Relaxed structures: R-3 MgPSe3(0001) on R-3m Al4C3(0001)

1 cell of MgPSe3(0001) on 4 of Al4C3(0001), with [11-20] along [1-210]; the film is strained by +4.2% and +4.2% in the plane and −2.3% along its normal. The learned potential PET-MAD placed the film on the substrate, for up to three pairs of terminations. DFT then relaxed up to 6 Å on each side of the interface, with the rest of the substrate held and the rest of the film rigid, and the same atoms of each slab alone.

The interface (48 Al, 36 C, 6 Mg, 6 P and 18 Se atoms), relaxed in r2SCAN+rVV10:
114
Lattice="6.6608 0 0 -3.3304 5.7685 0 0 0 56" pbc="T T F"
Al -0.002 1.918 6.786
Al 3.329 1.918 6.786
Al -1.667 4.802 6.786
Al 1.663 4.802 6.786
C 1.663 2.879 7.023
C 4.994 2.879 7.023
C -0.002 5.763 7.023
C 3.329 5.763 7.023
Al -1.663 2.881 8.964
Al 1.667 2.881 8.964
Al -3.329 5.765 8.964
Al 0.002 5.765 8.964
C 0 1.919 9.971
C 3.33 1.919 9.971
C -1.665 4.804 9.971
C 1.665 4.804 9.971
Al 1.667 0.957 10.953
Al 4.997 0.957 10.953
Al 0.001 3.841 10.953
Al 3.332 3.841 10.953
C 1.665 0.961 12.862
C 4.996 0.961 12.862
C 0 3.846 12.862
C 3.33 3.846 12.862
Al 0 1.923 13.199
Al 3.33 1.923 13.199
Al -1.665 4.807 13.199
Al 1.665 4.807 13.199
Al 1.665 0.961 15.018
Al 4.996 0.961 15.018
Al 0 3.846 15.018
Al 3.33 3.846 15.018
C 0 1.923 15.355
C 3.33 1.923 15.355
C -1.665 4.807 15.355
C 1.665 4.807 15.355
Al 0 1.923 17.267
Al 3.33 1.923 17.267
Al -1.665 4.807 17.267
Al 1.665 4.807 17.267
C 1.665 0.961 18.258
C 4.996 0.961 18.258
C 0 3.846 18.258
C 3.33 3.846 18.258
Al 0 0 19.249
Al 3.33 0 19.249
Al -1.665 2.884 19.249
Al 1.665 2.884 19.249
C 0 0 21.161
C 3.33 0 21.161
C -1.665 2.884 21.161
C 1.665 2.884 21.161
Al 1.665 0.961 21.499
Al 4.996 0.961 21.499
Al 0 3.846 21.499
Al 3.33 3.846 21.499
Al 0 0 23.317
Al 3.33 0 23.317
Al -1.665 2.884 23.317
Al 1.665 2.884 23.317
C 1.665 0.961 23.654
C 4.996 0.961 23.654
C 0 3.846 23.654
C 3.33 3.846 23.654
Al 1.665 0.963 25.565
Al 4.993 0.962 25.567
Al 0.002 3.844 25.567
Al 3.332 3.849 25.567
C 3.332 0.005 26.553
C -1.665 2.886 26.555
C 1.661 2.886 26.553
C -3.329 5.767 26.553
Al -0.001 1.913 27.555
Al 3.321 1.932 27.554
Al -1.655 4.814 27.554
Al 1.665 4.809 27.563
C -0.008 1.909 29.489
C 3.32 1.94 29.488
C -1.647 4.81 29.488
C 1.665 4.81 29.5
Al 3.339 0.016 29.744
Al -1.665 2.886 29.706
Al 1.649 2.886 29.744
Al -3.321 5.756 29.745
Se 3.885 0.871 32.778
Se 0.644 2.955 32.778
Se 3.792 4.879 32.776
P 1.665 4.824 33.391
Mg -1.667 2.903 34.421
Mg 1.664 0.981 34.514
P 1.665 4.824 35.588
Se 6.03 0.943 36.137
Se 2.779 2.984 36.141
Se -0.487 4.781 36.138
Se 3.81 0.995 39.381
Se 0.583 2.829 39.381
Se -2.724 4.886 39.382
P 1.667 0.98 39.949
Mg 1.666 4.825 41.036
Mg -1.663 2.901 41.063
P 1.666 0.981 42.155
Se -0.478 0.965 42.721
Se 2.73 2.844 42.718
Se -0.584 4.897 42.72
Se 3.939 1.041 45.938
Se 0.477 2.922 45.941
Se 3.911 4.751 45.944
P -1.666 2.902 46.512
Mg 1.665 0.979 47.597
Mg 1.663 4.827 47.623
P -1.666 2.899 48.717
Se -0.588 1.048 49.282
Se 2.853 2.891 49.281
Se -0.601 4.759 49.28

The strained slab of R-3 MgPSe3(0001) alone (6 Mg, 6 P and 18 Se atoms), relaxed in r2SCAN+rVV10:
30
Lattice="6.6608 0 0 -3.3304 5.7685 0 0 0 30.24" pbc="T T F"
Se 3.926 0.916 6.891
Se 0.604 2.976 6.89
Se 3.81 4.84 6.89
P 1.669 4.833 7.456
Mg 1.671 0.99 8.568
Mg -1.66 2.914 8.553
P 1.671 4.834 9.662
Se 6.059 0.929 10.226
Se 2.756 2.989 10.23
Se -0.469 4.82 10.229
Se 3.814 0.998 13.449
Se 0.587 2.832 13.45
Se -2.72 4.89 13.451
P 1.671 0.984 14.018
Mg -1.659 2.905 15.132
Mg 1.67 4.828 15.105
P 1.67 0.984 16.223
Se -0.474 0.969 16.79
Se 2.733 2.848 16.787
Se -0.58 4.9 16.788
Se 3.943 1.044 20.007
Se 0.481 2.925 20.01
Se 3.914 4.754 20.013
P -1.662 2.905 20.58
Mg 1.669 0.982 21.666
Mg 1.667 4.831 21.691
P -1.662 2.902 22.785
Se 2.857 2.895 23.35
Se -0.597 4.763 23.349
Se -0.584 1.051 23.35
